Relaxed structures: R-3m BaSiF6(11-20) on Fddd RuAl2(001)

2 cells of BaSiF6(11-20) on 3 of RuAl2(001), with [1-10-1] along [100]; the film is strained by +0.4% and −2.1% in the plane and +0.8% along its normal. The learned potential PET-MAD placed the film on the substrate, for up to three pairs of terminations. DFT then relaxed up to 6 Å on each side of the interface, with the rest of the substrate held and the rest of the film rigid, and the same atoms of each slab alone.

The interface (66 Al, 12 Ba, 72 F, 33 Ru and 12 Si atoms), relaxed in r2SCAN+rVV10:
195
Lattice="-2.3885 4.0471 0 -9.0918 -8.0941 0 0 0 60.48" pbc="T T F"
Al -10.35 -4.707 7.88
Al -5.727 -4.707 7.88
Al -7.994 -3.393 7.883
Al -3.492 -0.66 7.88
Al -5.76 0.654 7.883
Al -1.137 0.654 7.883
Ru -7.975 -6.074 8.081
Ru -5.74 -2.027 8.081
Ru -3.506 2.02 8.081
Al -9.128 -5.375 10.147
Al -9.221 -2.726 10.149
Al -4.598 -2.726 10.149
Al -6.893 -1.328 10.147
Al -2.271 -1.328 10.147
Al -2.363 1.321 10.149
Ru -6.86 -4.051 10.226
Ru -4.625 -0.004 10.226
Ru -2.391 4.043 10.226
Al -9.149 -6.76 12.354
Al -6.802 -5.385 12.354
Ru -9.17 -4.049 12.384
Al -6.915 -2.713 12.354
Al -4.567 -1.338 12.354
Ru -6.936 -0.002 12.384
Ru -2.313 -0.002 12.384
Al -4.68 1.334 12.354
Al -2.333 2.709 12.354
Al -8.029 -4.739 14.545
Al -10.309 -3.356 14.545
Al -5.686 -3.356 14.545
Ru -8.052 -2.023 14.545
Ru -3.429 -2.023 14.545
Al -5.795 -0.692 14.545
Al -1.172 -0.692 14.545
Al -3.451 0.691 14.545
Ru -1.194 2.023 14.545
Ru -7.975 -6.071 16.738
Al -10.341 -4.739 16.738
Al -5.718 -4.739 16.738
Al -7.997 -3.356 16.738
Ru -5.74 -2.023 16.738
Al -3.483 -0.692 16.738
Al -5.763 0.692 16.738
Al -1.14 0.692 16.738
Ru -3.506 2.023 16.738
Al -9.114 -5.379 18.931
Ru -6.857 -4.047 18.931
Al -9.223 -2.715 18.931
Al -4.6 -2.715 18.931
Al -6.88 -1.332 18.931
Al -2.257 -1.332 18.931
Ru -4.623 0 18.931
Ru 0 0 18.931
Al -2.366 1.332 18.931
Al -9.146 -6.762 21.124
Al -6.803 -5.379 21.124
Ru -9.169 -4.047 21.124
Ru -4.546 -4.047 21.124
Al -6.912 -2.715 21.124
Al -4.569 -1.332 21.124
Ru -2.312 0 21.124
Al -4.677 1.332 21.124
Al -2.334 2.715 21.124
Al -8.029 -4.739 23.317
Al -10.309 -3.356 23.317
Al -5.686 -3.356 23.317
Ru -8.052 -2.023 23.317
Ru -3.429 -2.023 23.317
Al -5.795 -0.692 23.317
Al -1.172 -0.692 23.317
Al -3.451 0.691 23.317
Ru -1.194 2.023 23.317
Ru -7.982 -6.076 25.512
Al -10.342 -4.738 25.508
Al -5.722 -4.738 25.508
Al -8.003 -3.353 25.517
Ru -5.74 -2.023 25.502
Al -3.477 -0.694 25.517
Al -5.758 0.691 25.508
Al -1.138 0.691 25.508
Ru -3.498 2.029 25.512
Al -9.113 -5.373 27.71
Ru -6.872 -4.061 27.685
Al -9.218 -2.697 27.735
Al -4.605 -2.704 27.703
Al -2.262 -1.35 27.735
Al -6.875 -1.343 27.703
Ru -4.609 0.014 27.685
Ru 0 0 27.713
Al -2.367 1.326 27.709
Ru -4.546 -4.047 29.799
Al -9.095 -6.78 29.923
Ru -9.169 -4.063 29.891
Al -6.833 -2.741 29.939
Al -4.647 -1.306 29.939
Ru -2.311 0.016 29.891
Al -2.385 2.733 29.923
Al -6.742 -5.366 29.986
Al -4.738 1.319 29.986
F -8.734 -4.122 32.286
F -2.738 0.07 32.285
F -6.553 -5.757 32.565
F -4.93 1.714 32.554
F -6.987 -2.822 33.358
F -4.489 -1.226 33.356
Ba -6.932 0 33.438
Ba -10.282 -6.072 33.615
Si -8.663 -3.017 33.577
Si -2.813 -1.034 33.576
F -10.335 -3.262 33.759
F -1.141 -0.79 33.752
F -8.399 -4.322 34.628
F -3.062 0.265 34.637
F -2.864 -2.114 34.863
F -8.603 -1.937 34.864
F -9.234 -6.883 35.995
F -5.628 -3.22 35.962
F -5.848 -0.825 35.965
F -2.244 2.839 35.991
Ba -7.399 -5.051 37.16
Si -11.477 -4.047 37.168
F -9.801 -3.81 37.156
F -7.406 -2.257 37.188
Si -5.736 -2.024 37.158
F -4.066 -1.792 37.181
F -1.673 -0.239 37.161
Ba -4.073 1.003 37.16
F -5.593 -3.221 38.349
F -2.241 2.85 38.349
F -9.226 -6.901 38.353
F -5.874 -0.83 38.353
F -8.463 -4.229 39.56
F -2.723 -2.206 39.56
F -8.752 -1.842 39.56
F -3.012 0.181 39.56
Ba -10.283 -6.067 40.751
Ba -4.543 -4.044 40.751
F -10.274 -3.289 40.758
Si -8.606 -3.035 40.755
F -6.938 -2.774 40.751
F -4.534 -1.265 40.758
Si -2.866 -1.011 40.755
F -1.198 -0.75 40.751
F -8.463 -4.233 41.943
F -2.722 -2.209 41.943
F -8.744 -1.842 41.947
F -3.004 0.182 41.947
F -9.233 -6.901 43.154
F -5.593 -3.218 43.154
F -5.882 -0.83 43.154
F -2.242 2.853 43.154
Ba -7.413 -5.056 44.345
Si -11.476 -4.047 44.349
F -9.808 -3.785 44.345
Si -5.736 -2.023 44.349
F -4.068 -1.762 44.345
Ba -4.061 1.015 44.345
F -7.404 -2.277 44.352
F -1.664 -0.253 44.352
F -9.226 -6.901 45.541
F -5.593 -3.221 45.537
F -5.874 -0.83 45.541
F -2.241 2.85 45.537
F -8.463 -4.229 46.748
F -2.723 -2.206 46.748
F -8.752 -1.842 46.748
F -3.012 0.181 46.748
F -10.279 -3.271 47.944
Si -8.607 -3.036 47.93
F -6.934 -2.801 47.94
F -4.539 -1.247 47.944
Si -2.866 -1.012 47.93
F -1.194 -0.777 47.94
Ba -10.282 -6.069 47.981
Ba -6.931 0.001 47.981
F -8.484 -4.235 49.125
F -2.744 -2.212 49.125
F -8.728 -1.836 49.125
F -2.988 0.188 49.125
F -9.162 -6.905 50.404
F -5.667 -3.214 50.404
F -5.811 -0.835 50.404
F -2.316 2.857 50.404
Ba -7.412 -5.06 51.49
Ba -4.061 1.011 51.49
F -9.773 -3.905 51.617
F -7.444 -2.169 51.617
Si -5.739 -2.024 51.641
F -4.033 -1.882 51.617
F -1.704 -0.146 51.617
Si -2.387 4.046 51.641
F -9.12 -6.875 52.771
F -5.71 -3.246 52.77
F -5.768 -0.804 52.771
F -2.359 2.824 52.77

The strained slab of R-3m BaSiF6(11-20) alone (12 Ba, 72 F and 12 Si atoms), relaxed in r2SCAN+rVV10:
96
Lattice="-2.3885 4.0471 0 -9.0918 -8.0941 0 0 0 33.6" pbc="T T F"
F -8.574 -4.257 6.617
F -2.841 -2.229 6.612
F -8.638 -1.804 6.617
F -2.902 0.219 6.618
Si -8.607 -3.032 7.746
Si -2.866 -1.008 7.746
F -10.312 -3.171 7.783
F -6.902 -2.894 7.775
F -4.571 -1.144 7.781
F -1.16 -0.872 7.776
Ba -10.282 -6.067 7.88
Ba -4.542 -4.042 7.88
F -8.534 -4.221 8.979
F -2.794 -2.197 8.98
F -8.667 -1.846 8.984
F -2.934 0.18 8.98
F -9.215 -6.885 10.233
F -5.615 -3.221 10.229
F -5.866 -0.814 10.235
F -2.26 2.848 10.229
Ba -7.411 -5.055 11.381
Si -11.475 -4.044 11.421
F -9.802 -3.812 11.413
F -7.407 -2.25 11.417
Si -5.735 -2.02 11.422
F -4.063 -1.789 11.418
F -1.667 -0.227 11.422
Ba -4.06 1.015 11.382
F -9.225 -6.897 12.605
F -5.592 -3.217 12.601
F -5.874 -0.827 12.605
F -2.24 2.853 12.601
F -8.463 -4.226 13.812
F -2.723 -2.202 13.812
F -8.751 -1.839 13.811
F -3.011 0.185 13.811
Ba -10.283 -6.064 15.002
Ba -4.542 -4.04 15.002
F -10.273 -3.285 15.01
Si -8.606 -3.031 15.006
F -6.938 -2.77 15.002
F -4.533 -1.261 15.01
Si -2.865 -1.008 15.006
F -1.198 -0.746 15.002
F -8.462 -4.229 16.195
F -2.722 -2.206 16.195
F -8.744 -1.838 16.199
F -3.004 0.185 16.199
F -9.233 -6.897 17.405
F -5.593 -3.214 17.406
F -5.881 -0.827 17.405
F -2.241 2.857 17.406
Si -9.087 -8.09 18.6
Ba -7.413 -5.052 18.596
F -9.808 -3.782 18.596
F -7.403 -2.273 18.604
Si -5.736 -2.019 18.6
F -4.068 -1.758 18.596
F -1.663 -0.25 18.604
Ba -4.061 1.019 18.596
F -9.225 -6.897 19.793
F -5.592 -3.217 19.789
F -5.874 -0.827 19.793
F -2.24 2.853 19.789
F -8.463 -4.226 21
F -2.723 -2.202 21
F -8.751 -1.839 20.999
F -3.011 0.185 20.999
Ba -10.282 -6.066 22.232
Ba -4.542 -4.042 22.232
F -10.279 -3.267 22.196
Si -8.606 -3.032 22.182
F -6.933 -2.797 22.192
F -4.538 -1.244 22.196
Si -2.866 -1.008 22.182
F -1.193 -0.773 22.192
F -8.484 -4.231 23.377
F -2.744 -2.208 23.377
F -8.727 -1.832 23.376
F -2.987 0.191 23.376
F -9.162 -6.902 24.656
F -5.667 -3.21 24.655
F -5.81 -0.831 24.656
F -2.315 2.861 24.655
Ba -7.412 -5.056 25.742
Ba -4.06 1.015 25.742
Si -9.09 -8.091 25.893
F -9.773 -3.902 25.869
F -7.443 -2.165 25.869
Si -5.738 -2.021 25.893
F -4.032 -1.878 25.869
F -1.703 -0.142 25.869
F -9.119 -6.871 27.023
F -5.71 -3.243 27.021
F -5.767 -0.801 27.023
F -2.358 2.828 27.021
